Relaxed structures: SbTeBr

In SbTeBr, one Te atom in 9 was replaced by S or As. All runs used one cell of 27 atoms, in which the atoms and the lattice relaxed.

SbTeBr (P3m1), relaxed in r2SCAN+D3(BJ) (our DFT code):
{"group": "P3m1", "cell": {"a": 4.186, "c": 6.671}, "sites": [["Br", "1c", "2/3", "1/3", 0.2755], ["Sb", "1a", 0, 0, 0.9974], ["Te", "1b", "1/3", "2/3", 0.7428]]}

SbTeBr (P3m1), relaxed in rVV10 (our DFT code):
{"group": "P3m1", "cell": {"a": 4.266, "c": 6.555}, "sites": [["Br", "1c", "2/3", "1/3", 0.2859], ["Sb", "1a", 0, 0, 0.996], ["Te", "1b", "1/3", "2/3", 0.7337]]}

SbTeBr (P3m1), relaxed in LDA (CP2K):
{"group": "P3m1", "cell": {"a": 4.156, "c": 6.399}, "sites": [["Br", "1c", "2/3", "1/3", 0.2861], ["Sb", "1a", 0, 0, 0.9971], ["Te", "1b", "1/3", "2/3", 0.7324]]}

S substituting for Te in SbTeBr (P3m1), 1 in 9, relaxed in r2SCAN+D3(BJ) (our DFT code):
{"group": "R3m", "cell": {"a": 12.464, "c": 20.098}, "sites": [["Br", "9b", 0.2206, 0.4412, 0.1313], ["Br", "9b", 0.2208, 0.4416, 0.8001], ["Br", "9b", 0.2217, 0.4434, 0.4614], ["S", "3a", 0, 0, 0.953], ["Sb", "9b", 0.1077, 0.2154, 0.8881], ["Sb", "9b", 0.1109, 0.5554, 0.8928], ["Sb", "9b", 0.111, 0.5555, 0.224], ["Te", "3a", 0, 0, 0.3114], ["Te", "3a", 0, 0, 0.6421], ["Te", "18c", 0.0046, 0.3369, 0.6423]]}

S substituting for Te in SbTeBr (P3m1), 1 in 9, relaxed in rVV10 (our DFT code):
{"group": "R3m", "cell": {"a": 12.696, "c": 19.757}, "sites": [["Br", "9b", 0.2207, 0.4415, 0.1279], ["Br", "9b", 0.2209, 0.4417, 0.7969], ["Br", "9b", 0.2212, 0.4424, 0.4578], ["S", "3a", 0, 0, 0.9557], ["Sb", "9b", 0.1077, 0.2154, 0.8885], ["Sb", "9b", 0.1109, 0.5554, 0.8934], ["Sb", "9b", 0.111, 0.5555, 0.2244], ["Te", "3a", 0, 0, 0.3144], ["Te", "3a", 0, 0, 0.6452], ["Te", "18c", 0.0048, 0.3373, 0.6452]]}

S substituting for Te in SbTeBr (P3m1), 1 in 9, relaxed in LDA (CP2K):
{"group": "R3m", "cell": {"a": 12.372, "c": 19.291}, "sites": [["Br", "9b", 0.2205, 0.4411, 0.7969], ["Br", "9b", 0.2208, 0.4415, 0.1277], ["Br", "9b", 0.2212, 0.4424, 0.4578], ["S", "3a", 0, 0, 0.9569], ["Sb", "9b", 0.1077, 0.2154, 0.8885], ["Sb", "9b", 0.1109, 0.5555, 0.8928], ["Sb", "9b", 0.1109, 0.5555, 0.2239], ["Te", "3a", 0, 0, 0.3146], ["Te", "3a", 0, 0, 0.6454], ["Te", "18c", 0.0046, 0.3371, 0.6456]]}

As substituting for Te in SbTeBr (P3m1), 1 in 9, relaxed in r2SCAN+D3(BJ) (our DFT code):
{"group": "R3m", "cell": {"a": 12.418, "c": 19.889}, "sites": [["As", "3a", 0, 0, 0.9732], ["Br", "9b", 0.2149, 0.1074, 0.1278], ["Br", "9b", 0.2214, 0.4428, 0.461], ["Br", "9b", 0.2217, 0.1109, 0.4613], ["Sb", "9b", 0.1045, 0.2089, 0.8967], ["Sb", "9b", 0.1091, 0.5546, 0.2231], ["Sb", "9b", 0.1103, 0.2206, 0.2207], ["Te", "3a", 0, 0, 0.3075], ["Te", "3a", 0, 0, 0.6423], ["Te", "18c", 0.0012, 0.3337, 0.643]]}

As substituting for Te in SbTeBr (P3m1), 1 in 9, relaxed in rVV10 (our DFT code):
{"group": "R3m", "cell": {"a": 12.666, "c": 19.603}, "sites": [["As", "3a", 0, 0, 0.9769], ["Br", "9b", 0.2166, 0.1083, 0.1244], ["Br", "9b", 0.2215, 0.4429, 0.4577], ["Br", "9b", 0.2216, 0.1108, 0.4585], ["Sb", "9b", 0.1047, 0.2095, 0.897], ["Sb", "9b", 0.1093, 0.5547, 0.2233], ["Sb", "9b", 0.1104, 0.2209, 0.2215], ["Te", "3a", 0, 0, 0.3105], ["Te", "3a", 0, 0, 0.6449], ["Te", "18c", 0.0009, 0.3336, 0.6456]]}

As substituting for Te in SbTeBr (P3m1), 1 in 9, relaxed in LDA (CP2K):
{"group": "R3m", "cell": {"a": 12.326, "c": 19.139}, "sites": [["As", "3a", 0, 0, 0.9767], ["Br", "9b", 0.2185, 0.1093, 0.1245], ["Br", "9b", 0.221, 0.1105, 0.4583], ["Br", "9b", 0.2215, 0.443, 0.4573], ["Sb", "9b", 0.1045, 0.209, 0.8961], ["Sb", "9b", 0.1095, 0.5548, 0.2233], ["Sb", "9b", 0.1106, 0.2212, 0.2214], ["Te", "3a", 0, 0, 0.3109], ["Te", "3a", 0, 0, 0.6457], ["Te", "18c", 0.0011, 0.3339, 0.6462]]}
